Relaxed structures from a DFT study of interstitial H in amorphous In-Ga oxide (In:Ga = 1:2)

They can include metastable forms and reference structures, such as a clean host or a free molecule. Learned potentials proposed many of the starting structures, and made any amorphous part.

A periodic cell (Ga48HIn24O108, charge +1), relaxed in HSE06:
181
Lattice="13.0356 0 0 0 13.0356 0 0 0 13.0356" pbc="T T T"
Ga 10.928 0.501 0.128
O 1.088 6.424 0.056
O 4.003 2.747 0.155
O 4.262 10.97 0.245
O 6.473 4.681 0.349
O 6.221 8.854 0.403
O 11.456 2.224 0.511
Ga 0.008 3.188 0.566
O 8.838 8.303 0.641
O 3.843 5.621 0.722
Ga 10.009 9.826 0.734
In 2.866 1.095 1.01
O 3.374 8.52 0.985
Ga 4.825 4.104 1.077
In 5.708 12.159 1.249
In 10.349 6.836 1.34
In 2.36 10.427 1.252
O 7.167 2.329 1.427
Ga 7.924 4.099 1.416
O 0.526 9.32 1.395
O 1.528 12.521 1.742
O 10.973 12.599 1.697
Ga 0.915 5.91 1.817
O 0.937 4.029 1.874
O 10.955 8.748 2.009
O 8.968 10.711 1.957
O 9.117 5.339 2.095
In 7.447 9.234 2.07
In 4.137 7.07 2.235
O 4.384 0.316 2.268
O 12.204 6.206 2.277
O 7.551 12.966 2.469
Ga 9.354 12.392 2.647
O 6.086 10.734 2.748
In 12.797 12.801 2.83
O 4.744 3.778 2.867
Ga 12.495 9.17 2.907
O 2.294 1.832 2.963
O 5.921 6.183 3.031
O 2.275 6.347 2.996
Ga 7.679 1.791 3.145
O 12.507 1.8 3.08
O 2.983 10.694 3.239
O 9.525 1.547 3.442
O 7.543 3.803 3.407
Ga 0.914 3.023 3.459
In 2.828 12.713 3.589
O 4.853 8.383 3.683
O 12.583 10.881 3.654
Ga 4.596 10.127 3.77
O 7.816 8.323 3.879
Ga 8.847 5.171 4
Ga 11.071 2.528 4.073
Ga 5.922 4.646 4.143
O 10.018 6.679 4.21
In 3.843 2.54 4.276
O 12.551 3.941 4.408
In 12.045 6.138 4.374
O 12.918 8.094 4.355
In 6.896 11.991 4.363
Ga 6.269 7.4 4.451
O 9.294 12.155 4.484
Ga 2.635 5.628 4.677
O 7.131 0.996 4.814
O 2.177 3.802 4.77
O 9.987 3.932 4.833
O 1.016 12.786 4.768
Ga 9.331 8.214 4.945
O 7.358 5.819 5.18
O 5.131 11.08 5.238
O 3.525 0.723 5.252
O 4.3 6.003 5.261
Ga 0.404 11.116 5.277
O 5.41 3.332 5.404
O 10.459 9.592 5.409
Ga 9.175 0.793 5.466
O 11.003 1.333 5.562
O 1.142 6.136 5.632
O 7.599 10.486 5.641
O 1.59 9.836 5.796
Ga 1.017 8.009 5.92
Ga 9.32 10.965 6.072
O 5.956 8.133 6.21
Ga 1.947 0.752 6.299
In 0.358 4.206 6.342
O 11.706 5.635 6.394
O 0.598 1.989 6.488
In 6.491 2.117 6.64
O 8.572 2.239 6.56
Ga 6.047 9.999 6.593
Ga 9.793 3.57 6.67
O 9.055 7.569 6.741
O 2.89 7.998 6.722
O 12.341 11.239 6.745
Ga 4.508 7.076 6.891
O 9.167 12.599 6.952
Ga 11.985 1.443 7.084
Ga 7.519 6.195 7.088
Ga 11.461 9.656 7.183
Ga 2.787 9.824 7.245
Ga 10.368 6.334 7.324
O 12.685 8.252 7.302
O 2.081 12.147 7.274
O 6.11 0.278 7.549
O 9.002 5.035 7.456
O 5.747 5.734 7.518
O 3.132 1.546 7.653
O 11.361 3.143 7.659
O 4.472 10.55 7.692
O 9.763 10.037 7.825
In 4.117 12.73 7.855
O 7.051 10.136 8.236
O 1 4.237 8.272
Ga 8.448 8.888 8.493
In 0.372 11.728 8.542
In 7.918 12.693 8.55
O 12.088 0.456 8.615
O 6.39 3.159 8.557
O 3.42 4.407 8.729
Ga 5.234 4.562 8.841
O 7.623 7.19 8.767
O 4.662 7.847 8.798
O 2 9.657 8.925
Ga 2.672 2.675 8.954
O 10.84 6.576 9.101
O 12.12 10.136 9.243
O 8.737 1.479 9.34
In 0.304 8.395 9.335
H 11.71 6.151 9.426
In 12.465 3.592 9.526
Ga 1.886 5.34 9.514
O 1.944 7.125 9.506
In 5.576 10.579 9.72
Ga 7.734 2.911 9.835
Ga 6.095 7.304 9.873
Ga 3.263 8.395 9.901
O 4.289 12.354 9.921
In 10.59 0.806 10.067
O 1.145 2.42 10.075
O 12.866 5.562 10.189
O 9.258 8.673 10.201
O 9.533 12.037 10.192
O 1.454 12.236 10.169
O 6.881 12.181 10.269
O 3.813 2.329 10.444
O 5.64 5.526 10.398
O 8.32 4.541 10.534
In 9.385 6.561 10.619
In 10.503 10.255 10.576
O 10.945 2.814 10.657
O 6.354 8.927 10.765
O 3.879 9.962 10.884
In 5.118 0.805 11.15
Ga 2.831 11.508 11.236
In 0.9 0.745 11.319
O 6.737 2.278 11.313
O 2.431 4.846 11.288
O 12.903 8.136 11.381
O 3.817 7.59 11.554
Ga 8.143 12.108 11.638
O 11.94 0.189 11.66
Ga 6.943 5.121 11.669
O 7.622 6.854 11.658
Ga 2.849 3.134 11.787
Ga 12.581 6.265 11.918
O 3.039 0.182 12.131
Ga 7.616 8.711 12.166
O 8.559 10.428 12.25
O 10.725 6.531 12.279
O 1.539 10.567 12.325
Ga 10.618 3.469 12.356
Ga 2.836 6.325 12.401
O 9.16 0.515 12.487
O 11.335 10.201 12.512
O 12.18 4.46 12.609
Ga 0.055 9.505 12.634
O 6.57 0.041 12.653
Ga 4.511 9.138 12.66
Ga 7.718 1.729 12.816
O 1.381 2.234 12.783
O 8.923 3.381 12.961

A periodic cell (Ga48HIn24O108, charge -1), relaxed in r2SCAN:
181
Lattice="13.0356 0 0 0 13.0356 0 0 0 13.0356" pbc="T T T"
Ga 10.902 0.442 0.107
O 3.818 2.756 0.117
O 6.464 4.583 0.234
O 1.182 6.429 0.171
O 6.224 8.574 0.36
O 4.416 10.806 0.357
O 11.417 2.172 0.499
Ga 0.006 3.136 0.559
O 3.932 5.639 0.669
O 8.847 8.264 0.691
Ga 9.985 9.797 0.793
In 2.763 1.058 0.939
O 3.331 8.431 0.885
Ga 4.78 4.052 0.968
In 2.44 10.396 1.211
Ga 7.961 4.088 1.287
In 5.693 12.189 1.284
O 7.363 2.312 1.391
O 0.54 9.414 1.418
In 10.376 6.865 1.53
O 10.93 12.595 1.714
O 1.504 12.489 1.765
O 0.971 3.967 1.87
Ga 0.963 5.846 1.888
O 9.136 5.26 2.048
In 7.365 9.2 2.012
O 10.975 8.806 2.103
O 8.956 10.638 2.066
In 4.174 7.061 2.186
O 4.342 0.347 2.274
O 12.258 6.148 2.349
O 7.609 12.983 2.481
Ga 9.344 12.321 2.68
O 4.795 3.71 2.76
O 6.107 10.758 2.784
In 12.768 12.834 2.839
Ga 12.535 9.247 2.939
O 2.248 1.787 2.95
O 5.939 6.156 3.001
O 2.347 6.296 3.013
O 12.476 1.836 3.082
Ga 7.705 1.806 3.178
O 2.986 10.653 3.226
O 7.543 3.783 3.397
Ga 0.931 3.016 3.491
O 9.531 1.569 3.637
O 4.901 8.389 3.618
In 2.776 12.675 3.583
O 12.523 10.944 3.725
Ga 4.608 10.128 3.774
O 7.784 8.345 3.86
Ga 8.827 5.164 3.954
O 10.017 6.72 4.021
Ga 5.929 4.606 4.074
In 3.899 2.444 4.155
Ga 11.115 2.571 4.173
O 12.98 8.107 4.319
In 12.057 6.161 4.428
Ga 6.267 7.372 4.438
In 6.874 12.035 4.396
O 12.588 3.923 4.496
O 9.292 12.171 4.535
O 6.769 1.061 4.65
Ga 2.668 5.586 4.702
O 2.237 3.76 4.76
O 9.997 4.003 4.842
O 0.962 12.859 4.812
Ga 9.335 8.235 4.864
O 3.515 0.675 5.235
O 7.344 5.797 5.152
O 4.317 6.064 5.255
O 5.105 11.069 5.259
O 5.319 3.398 5.376
O 10.475 9.583 5.429
Ga 0.338 11.193 5.361
Ga 9.367 0.779 5.547
O 1.154 6.129 5.629
O 11.149 1.347 5.672
O 1.595 9.926 5.727
O 7.595 10.546 5.705
Ga 1.059 8.057 5.874
Ga 9.355 10.939 6.096
O 5.967 8.137 6.203
Ga 1.937 0.787 6.313
O 8.503 2.23 6.434
In 0.37 4.262 6.441
O 11.624 5.677 6.407
In 6.398 2.054 6.511
O 8.978 7.559 6.587
O 2.896 8.068 6.606
Ga 6.051 9.991 6.605
O 0.651 2.066 6.689
Ga 9.665 3.639 6.655
Ga 4.475 7.117 6.878
O 12.323 11.247 6.868
Ga 7.498 6.291 7.048
O 9.279 12.575 7.011
O 12.77 8.29 7.211
Ga 2.76 9.863 7.199
Ga 12.018 1.56 7.295
Ga 11.478 9.617 7.307
O 2.084 12.164 7.265
O 6.166 0.167 7.432
Ga 10.339 6.495 7.358
O 8.973 5.121 7.505
O 5.719 5.787 7.547
O 3.27 1.547 7.56
O 11.127 3.167 7.713
O 4.484 10.504 7.671
In 4.158 12.678 7.722
O 9.732 9.992 7.876
O 7.057 10.228 8.313
O 6.125 3.05 8.423
O 0.49 4.475 8.432
In 7.859 12.431 8.513
O 3.273 4.41 8.615
In 0.515 11.504 8.65
O 7.534 7.317 8.697
O 4.557 7.942 8.746
Ga 8.439 8.931 8.662
O 12.14 0.521 8.813
Ga 5.108 4.573 8.788
O 10.902 7.28 8.909
O 1.928 9.739 8.857
Ga 2.93 2.585 8.952
O 8.598 1.351 9.214
O 1.909 7.091 9.298
In 13.007 7.931 9.34
O 12.11 10.002 9.273
In 11.633 4.405 9.488
Ga 1.705 5.276 9.6
Ga 7.386 2.592 9.677
In 5.443 10.531 9.744
Ga 5.977 7.316 9.757
O 4.179 12.335 9.8
Ga 3.075 8.43 9.859
In 10.399 0.756 10.07
O 1.495 2.622 10.12
O 7.966 4.279 10.203
H 8.933 4.446 10.178
O 9.381 11.925 10.16
O 1.381 12.479 10.217
O 5.603 5.549 10.347
O 6.744 12.167 10.321
O 4.066 2.389 10.418
O 12.95 5.847 10.408
O 9.141 8.74 10.443
In 10.549 10.274 10.62
O 11.289 2.616 10.709
In 9.847 6.623 10.703
In 0.314 1.103 10.829
O 6.285 8.845 10.8
O 3.753 9.992 10.909
In 5.118 0.67 11.148
Ga 2.74 11.649 11.2
O 6.674 2.152 11.31
O 2.476 4.851 11.291
O 3.774 7.575 11.443
O 0.034 8.252 11.465
Ga 2.735 3.031 11.629
Ga 6.948 5.145 11.585
O 7.902 6.694 11.617
O 11.768 13.011 11.603
Ga 8.04 12.038 11.681
Ga 12.681 6.411 12.138
Ga 7.699 8.581 12.106
O 3.405 0.06 12.236
Ga 10.682 3.441 12.304
O 9.179 0.523 12.351
Ga 2.869 6.319 12.385
O 8.434 10.419 12.411
O 1.527 10.728 12.356
O 10.929 6.86 12.527
Ga 4.548 9.051 12.595
O 11.298 10.249 12.578
O 6.655 0 12.723
O 1.226 2.066 12.678
O 8.912 3.463 12.712
O 12.161 4.497 12.705
Ga 0.064 9.634 12.658
Ga 7.752 1.69 12.756

A periodic cell (Ga48HIn24O108, charge -1), relaxed in HSE06:
181
Lattice="13.0356 0 0 0 13.0356 0 0 0 13.0356" pbc="T T T"
Ga 10.909 0.456 0.113
O 3.798 2.768 0.124
O 6.46 4.581 0.225
O 1.179 6.411 0.175
O 6.237 8.633 0.316
O 4.373 10.816 0.365
O 11.432 2.178 0.507
Ga 0.016 3.137 0.523
O 3.928 5.648 0.682
O 8.854 8.269 0.675
Ga 9.998 9.793 0.771
In 2.763 1.058 0.935
O 3.345 8.45 0.944
Ga 4.772 4.057 0.966
In 2.424 10.399 1.243
Ga 7.951 4.08 1.29
In 5.663 12.179 1.272
O 7.343 2.302 1.397
O 0.534 9.419 1.424
In 10.367 6.868 1.523
O 10.95 12.604 1.714
O 1.504 12.494 1.774
O 0.927 3.957 1.872
Ga 0.941 5.83 1.888
O 9.107 5.281 2.04
In 7.389 9.21 1.971
O 8.966 10.653 2.027
O 10.977 8.805 2.09
In 4.131 7.049 2.228
O 4.341 0.347 2.262
O 12.245 6.156 2.347
O 7.614 12.977 2.49
O 6.118 10.742 2.746
Ga 9.366 12.32 2.675
O 4.793 3.709 2.755
O 2.238 1.797 2.925
Ga 12.529 9.244 2.943
In 12.777 12.822 2.852
O 5.905 6.155 3.01
O 2.317 6.274 3.025
O 12.473 1.804 3.144
Ga 7.739 1.795 3.17
O 3.013 10.688 3.235
O 7.547 3.775 3.382
Ga 0.899 3.005 3.492
O 9.551 1.576 3.61
O 4.874 8.383 3.644
In 2.782 12.701 3.578
O 12.549 10.936 3.734
O 7.791 8.342 3.814
Ga 4.628 10.13 3.758
Ga 8.829 5.168 3.944
O 10.013 6.728 4.009
In 3.85 2.485 4.146
Ga 5.934 4.594 4.061
Ga 11.101 2.554 4.204
O 12.981 8.1 4.318
In 12.044 6.168 4.417
Ga 6.283 7.384 4.41
In 6.94 11.977 4.361
O 12.564 3.929 4.501
O 9.329 12.159 4.519
O 2.212 3.75 4.736
Ga 2.626 5.57 4.72
O 7.067 0.981 4.781
O 9.977 4.004 4.844
Ga 9.334 8.248 4.846
O 0.978 12.846 4.811
O 7.341 5.8 5.131
O 3.498 0.717 5.218
O 5.167 11.074 5.227
O 5.367 3.32 5.323
O 4.284 6.003 5.27
O 10.483 9.58 5.434
Ga 0.367 11.185 5.37
Ga 9.241 0.808 5.528
O 1.121 6.114 5.642
O 11.056 1.364 5.711
O 1.61 9.908 5.745
O 7.631 10.486 5.67
Ga 1.045 8.044 5.88
Ga 9.367 10.947 6.086
O 5.961 8.13 6.181
Ga 1.927 0.802 6.312
O 11.601 5.712 6.39
In 6.417 2.052 6.542
O 8.502 2.284 6.519
In 0.273 4.27 6.466
O 8.977 7.563 6.555
O 2.892 8.03 6.599
Ga 6.073 9.989 6.585
O 0.615 2.064 6.66
Ga 9.672 3.67 6.664
Ga 4.479 7.095 6.847
O 12.355 11.234 6.88
Ga 7.507 6.308 7.023
O 9.19 12.577 6.981
O 12.782 8.3 7.228
Ga 2.794 9.81 7.195
Ga 11.988 1.57 7.29
Ga 11.486 9.619 7.31
O 2.082 12.187 7.266
Ga 10.326 6.519 7.359
O 6.127 0.207 7.494
O 8.973 5.151 7.506
O 5.732 5.797 7.542
O 3.25 1.545 7.569
O 4.492 10.51 7.639
O 11.17 3.23 7.688
In 4.133 12.681 7.751
O 9.743 10 7.868
O 7.057 10.247 8.29
O 6.125 3.068 8.444
O 0.49 4.481 8.444
In 7.841 12.454 8.525
O 3.29 4.413 8.638
In 0.563 11.449 8.641
O 7.543 7.346 8.658
O 4.547 7.934 8.739
Ga 8.44 8.961 8.665
O 12.114 0.565 8.824
Ga 5.12 4.594 8.791
O 10.908 7.298 8.901
O 1.966 9.733 8.85
Ga 2.943 2.593 8.957
O 8.586 1.345 9.249
O 1.901 7.1 9.323
O 12.122 9.998 9.282
In 12.997 7.92 9.352
In 11.626 4.417 9.508
Ga 1.706 5.283 9.599
Ga 7.375 2.591 9.697
Ga 5.997 7.333 9.711
In 5.45 10.529 9.731
O 4.188 12.319 9.812
Ga 3.088 8.421 9.874
In 10.396 0.77 10.081
O 1.499 2.595 10.113
H 8.914 4.448 10.202
O 9.397 11.936 10.166
O 1.377 12.431 10.224
O 7.958 4.261 10.254
O 5.619 5.583 10.336
O 6.752 12.146 10.326
O 4.06 2.365 10.428
O 12.948 5.852 10.41
O 9.162 8.748 10.425
In 10.555 10.283 10.61
O 11.224 2.647 10.706
In 9.863 6.619 10.699
O 6.322 8.851 10.741
In 0.333 1.07 10.794
O 3.777 9.986 10.912
In 5.117 0.653 11.151
Ga 2.751 11.632 11.224
O 6.671 2.11 11.318
O 2.472 4.838 11.288
O 3.744 7.59 11.482
O 0.034 8.248 11.472
O 11.773 0.019 11.604
Ga 2.729 3.015 11.626
Ga 6.942 5.185 11.592
O 7.919 6.712 11.604
Ga 8.051 12.035 11.681
Ga 12.68 6.411 12.138
Ga 7.708 8.6 12.072
O 3.408 0.063 12.236
Ga 10.673 3.438 12.321
O 9.177 0.511 12.38
Ga 2.864 6.294 12.389
O 8.462 10.414 12.384
O 1.542 10.71 12.374
O 10.93 6.853 12.531
Ga 4.522 9.059 12.627
O 11.31 10.248 12.56
O 1.23 2.058 12.66
O 12.158 4.493 12.688
Ga 0.071 9.629 12.66
O 6.654 13.006 12.73
Ga 7.744 1.67 12.772
O 8.915 3.437 12.751

A periodic cell (Ga48HIn24O108, charge -1), relaxed in r2SCAN:
181
Lattice="13.0356 0 0 0 13.0356 0 0 0 13.0356" pbc="T T T"
Ga 10.952 0.384 0.009
O 3.907 2.745 0.081
O 1.115 6.418 0.089
O 8.923 3.307 0.186
Ga 0.14 3.161 0.35
O 6.38 4.684 0.283
O 6.167 8.785 0.428
O 4.29 10.884 0.377
O 11.675 2.006 0.479
Ga 10.618 3.542 0.749
O 3.833 5.649 0.741
O 8.783 8.338 0.685
Ga 9.972 9.849 0.735
In 2.817 1.059 0.88
Ga 4.723 4.074 1.01
O 3.274 8.483 0.955
In 2.331 10.43 1.218
In 5.679 12.19 1.26
O 6.943 2.313 1.423
In 10.294 6.904 1.448
O 0.467 9.376 1.365
Ga 7.721 4.119 1.455
O 1.484 12.502 1.685
O 10.913 12.57 1.662
O 0.989 3.968 1.787
Ga 0.903 5.844 1.816
O 8.856 10.773 1.859
O 8.917 5.446 2.043
O 10.886 8.835 2.077
In 7.373 9.267 2.101
O 4.335 0.346 2.246
In 4.105 7.088 2.233
H 10.757 3.665 2.35
O 12.213 6.273 2.285
O 7.498 12.988 2.455
Ga 9.281 12.428 2.597
O 4.686 3.823 2.826
O 6.035 10.773 2.811
In 12.738 12.809 2.78
O 2.271 1.806 2.89
Ga 12.479 9.196 2.905
O 5.918 6.224 3.006
O 2.246 6.334 2.995
Ga 7.521 1.803 3.143
O 12.502 1.779 3.116
O 2.893 10.668 3.25
Ga 0.909 3.004 3.404
O 7.45 3.829 3.398
O 9.402 1.533 3.482
In 2.748 12.714 3.516
O 4.833 8.419 3.672
O 12.564 10.904 3.655
Ga 4.523 10.159 3.793
Ga 11.025 2.645 3.921
Ga 8.768 5.211 3.95
O 7.797 8.386 3.926
O 9.989 6.714 4.082
In 3.896 2.45 4.176
Ga 5.809 4.711 4.154
O 12.568 3.97 4.373
In 12.025 6.14 4.373
Ga 6.248 7.436 4.443
O 12.875 8.125 4.364
In 6.78 12.078 4.407
O 9.237 12.155 4.448
O 6.601 1.1 4.626
Ga 2.622 5.578 4.646
O 2.188 3.753 4.736
O 9.928 3.99 4.77
O 0.972 12.816 4.773
Ga 9.347 8.202 4.944
O 3.504 0.663 5.189
O 7.315 5.864 5.157
O 4.287 6.035 5.202
Ga 0.392 11.132 5.28
O 5.036 11.081 5.293
Ga 9.35 0.765 5.413
O 5.292 3.425 5.428
O 10.448 9.603 5.381
O 11.086 1.413 5.499
O 1.122 6.134 5.584
O 7.541 10.576 5.67
O 1.571 9.824 5.778
Ga 0.978 7.996 5.912
Ga 9.305 10.964 6.042
O 5.924 8.132 6.215
Ga 1.941 0.757 6.265
O 8.471 2.161 6.326
In 0.381 4.213 6.324
O 11.626 5.63 6.357
O 0.646 2.033 6.589
In 6.394 2.105 6.567
Ga 9.663 3.522 6.56
Ga 6.023 9.988 6.607
O 9.072 7.544 6.745
O 2.839 7.97 6.727
O 12.349 11.217 6.76
Ga 4.458 7.068 6.894
O 9.278 12.615 6.927
Ga 11.993 1.497 7.103
Ga 7.449 6.193 7.067
Ga 11.45 9.66 7.218
Ga 2.744 9.795 7.242
O 2.082 12.146 7.239
O 12.64 8.214 7.302
O 6.172 0.191 7.417
O 8.859 4.964 7.376
Ga 10.301 6.226 7.391
O 3.308 1.532 7.497
O 5.677 5.732 7.494
O 11.16 3.122 7.607
O 4.446 10.464 7.693
In 4.163 12.648 7.684
O 9.724 10.064 7.784
O 0.669 4.546 8.281
O 7.055 10.153 8.257
Ga 8.46 8.849 8.447
O 6.386 3.169 8.498
In 7.928 12.619 8.491
O 12.139 0.408 8.574
O 3.362 4.426 8.587
In 0.431 11.653 8.583
O 7.537 7.213 8.706
Ga 5.183 4.55 8.828
O 4.606 7.889 8.794
Ga 3.019 2.606 8.871
O 1.895 9.694 8.908
O 10.792 6.023 9.147
O 8.728 1.526 9.201
O 12.087 10.093 9.235
In 11.942 4.19 9.374
In 0.239 8.277 9.35
O 1.935 7.086 9.525
Ga 1.775 5.23 9.63
In 5.508 10.566 9.72
Ga 7.696 2.897 9.821
Ga 6.044 7.323 9.837
O 4.228 12.341 9.766
Ga 3.199 8.401 9.932
In 10.529 0.831 9.968
O 1.623 2.669 10.049
O 9.428 8.556 10.042
O 9.424 12.038 10.093
O 6.803 12.234 10.248
O 1.4 12.522 10.172
O 4.211 2.414 10.32
O 5.641 5.54 10.356
O 11.693 2.49 10.498
O 8.323 4.484 10.569
O 0.059 5.431 10.584
In 10.451 10.278 10.567
In 9.489 6.501 10.678
In 0.364 1.177 10.792
O 6.343 8.919 10.77
O 3.794 10.013 10.9
In 5.23 0.712 11.074
Ga 2.756 11.677 11.162
O 6.838 2.211 11.336
O 2.676 4.847 11.274
O 12.904 8.167 11.415
O 11.801 12.961 11.504
Ga 2.89 3.025 11.554
Ga 6.935 5.131 11.633
O 3.846 7.601 11.55
Ga 8.097 12.099 11.625
O 7.68 6.842 11.653
O 3.446 0.115 12.144
Ga 12.556 6.304 12.078
O 8.558 10.367 12.11
Ga 7.566 8.662 12.206
O 1.515 10.649 12.271
Ga 2.851 6.316 12.391
O 10.743 6.693 12.392
O 9.159 0.486 12.472
O 11.285 10.231 12.514
O 1.364 2.096 12.561
Ga 0.028 9.589 12.593
Ga 4.459 9.131 12.67
O 6.652 12.995 12.675
Ga 7.737 1.696 12.891
O 12.001 4.505 12.965

A periodic cell (Ga48HIn24O108, charge -1), relaxed in HSE06:
181
Lattice="13.0356 0 0 0 13.0356 0 0 0 13.0356" pbc="T T T"
Ga 10.947 0.389 0.02
O 3.888 2.76 0.091
O 1.113 6.408 0.095
O 8.93 3.291 0.189
Ga 0.134 3.159 0.349
O 6.387 4.664 0.276
O 6.175 8.815 0.415
O 4.273 10.887 0.378
O 11.676 2.006 0.491
O 3.845 5.662 0.741
O 8.787 8.335 0.682
Ga 9.983 9.831 0.718
Ga 10.62 3.539 0.754
In 2.818 1.065 0.88
Ga 4.722 4.082 1.009
O 3.285 8.501 0.987
In 2.328 10.442 1.228
In 5.665 12.18 1.253
O 6.966 2.295 1.427
Ga 7.734 4.106 1.446
In 10.298 6.898 1.434
O 0.468 9.396 1.363
O 1.484 12.517 1.694
O 10.923 12.581 1.674
O 0.961 3.964 1.794
Ga 0.882 5.835 1.818
O 8.881 10.758 1.85
O 8.923 5.448 2.034
O 10.906 8.82 2.05
In 7.391 9.269 2.084
O 4.329 0.338 2.226
In 4.079 7.086 2.248
O 12.2 6.265 2.295
H 10.749 3.676 2.351
O 7.512 12.967 2.454
Ga 9.293 12.405 2.601
O 4.697 3.809 2.818
O 6.046 10.762 2.787
In 12.747 12.809 2.785
O 2.266 1.821 2.882
Ga 12.481 9.202 2.903
O 5.887 6.221 3.013
O 2.232 6.32 2.992
Ga 7.538 1.781 3.14
O 12.495 1.768 3.147
O 2.914 10.701 3.243
Ga 0.889 3.003 3.407
O 7.461 3.828 3.381
O 9.406 1.533 3.493
In 2.757 12.738 3.514
O 4.817 8.416 3.671
O 12.574 10.907 3.656
Ga 4.533 10.159 3.774
Ga 11.018 2.632 3.943
Ga 8.774 5.211 3.941
O 7.79 8.379 3.906
Ga 5.828 4.693 4.13
O 9.981 6.715 4.092
In 3.852 2.497 4.184
O 12.557 3.976 4.384
In 12.013 6.151 4.377
Ga 6.239 7.436 4.43
O 12.876 8.126 4.359
In 6.803 12.049 4.387
O 9.247 12.151 4.45
O 6.701 1.059 4.66
O 2.168 3.768 4.727
Ga 2.597 5.589 4.654
O 9.921 3.987 4.77
O 0.987 12.81 4.77
Ga 9.331 8.2 4.946
O 7.311 5.864 5.143
O 3.49 0.706 5.175
O 4.258 6.026 5.213
Ga 0.404 11.135 5.279
O 5.062 11.076 5.266
Ga 9.314 0.769 5.412
O 5.315 3.402 5.399
O 10.431 9.598 5.387
O 11.052 1.42 5.521
O 1.104 6.14 5.59
O 7.545 10.557 5.657
O 1.573 9.827 5.788
Ga 0.967 8.003 5.919
Ga 9.294 10.963 6.049
O 5.908 8.133 6.197
Ga 1.941 0.766 6.266
In 0.349 4.227 6.331
O 8.471 2.166 6.36
O 11.62 5.654 6.359
O 0.637 2.038 6.57
In 6.399 2.103 6.565
Ga 9.665 3.52 6.559
Ga 6.02 9.986 6.594
O 9.07 7.543 6.746
O 2.829 7.97 6.728
O 12.359 11.212 6.757
Ga 4.448 7.068 6.872
O 9.221 12.613 6.922
Ga 11.992 1.509 7.098
Ga 7.443 6.188 7.051
Ga 11.45 9.666 7.211
Ga 2.749 9.785 7.247
O 12.646 8.233 7.316
O 2.074 12.168 7.25
O 8.851 4.965 7.353
Ga 10.286 6.216 7.397
O 6.147 0.231 7.467
O 3.296 1.529 7.513
O 5.672 5.745 7.494
O 11.174 3.142 7.596
O 4.441 10.488 7.675
In 4.148 12.66 7.729
O 9.729 10.064 7.781
O 7.035 10.113 8.241
O 0.679 4.528 8.282
Ga 8.462 8.842 8.431
O 6.39 3.182 8.505
In 7.923 12.678 8.51
O 12.121 0.403 8.553
O 3.375 4.421 8.61
In 0.422 11.676 8.577
O 7.539 7.208 8.686
Ga 5.194 4.564 8.83
O 4.592 7.899 8.786
Ga 3.031 2.607 8.886
O 1.912 9.696 8.914
O 8.746 1.537 9.233
O 10.762 5.976 9.151
O 12.095 10.112 9.239
In 11.955 4.183 9.375
In 0.261 8.318 9.352
O 1.929 7.094 9.525
Ga 1.774 5.241 9.627
In 5.518 10.555 9.71
Ga 7.688 2.899 9.837
Ga 6.044 7.335 9.792
O 4.241 12.33 9.787
Ga 3.203 8.401 9.941
In 10.55 0.825 9.969
O 9.449 8.546 10.014
O 1.637 2.649 10.06
O 9.437 12.045 10.101
O 6.816 12.21 10.24
O 1.39 12.511 10.18
O 4.213 2.396 10.336
O 5.65 5.569 10.352
O 11.719 2.477 10.473
In 10.445 10.275 10.549
O 8.305 4.481 10.586
O 0.058 5.428 10.576
In 9.506 6.508 10.687
O 6.352 8.904 10.749
In 0.379 1.173 10.811
O 3.812 10.014 10.898
In 5.229 0.698 11.087
Ga 2.759 11.673 11.171
O 6.845 2.164 11.334
O 2.669 4.845 11.273
O 12.924 8.172 11.409
O 11.804 12.986 11.518
Ga 2.891 3.024 11.555
Ga 6.935 5.163 11.636
O 3.81 7.617 11.572
Ga 8.102 12.088 11.623
O 7.717 6.846 11.668
O 3.444 0.117 12.149
Ga 12.568 6.307 12.067
O 8.563 10.353 12.094
Ga 7.562 8.664 12.195
O 1.524 10.649 12.28
Ga 2.847 6.304 12.395
O 10.761 6.694 12.389
O 9.153 0.464 12.494
O 11.286 10.218 12.491
O 1.361 2.098 12.567
Ga 0.033 9.593 12.59
Ga 4.448 9.136 12.684
O 6.647 12.965 12.673
Ga 7.74 1.678 12.893
O 11.997 4.498 12.96
